Relaxed structures from a DFT study of the gas-phase abstraction MoF6 + H → MoF5 + HF

They can include metastable forms and fragments. Learned potentials proposed many of the starting structures.

The products' complex (6 F, 1 H and 1 Mo atoms, doublet), relaxed in ωB97X-D3(BJ):
8
pbc="F F F"
Mo -0.058 0.271 0.481
F -1.798 0.725 -0.031
F -0.526 -1.491 0.33
F 0.39 -0.393 -1.757
F 0.598 1.739 -0.326
F -0.421 0.721 2.202
F 1.663 -0.277 0.963
H 0.152 -1.294 -1.862

The reactants' complex (6 F, 1 H and 1 Mo atoms, doublet), relaxed in ωB97X-D3(BJ):
8
pbc="F F F"
Mo 0.137 -0.159 -0.629
F -1.668 -0.11 -0.835
F 0.021 -1.873 -0.036
F 0.315 -0.761 -2.334
F 0.252 1.554 -1.222
F -0.042 0.442 1.076
F 1.941 -0.209 -0.423
H -0.956 1.116 4.401
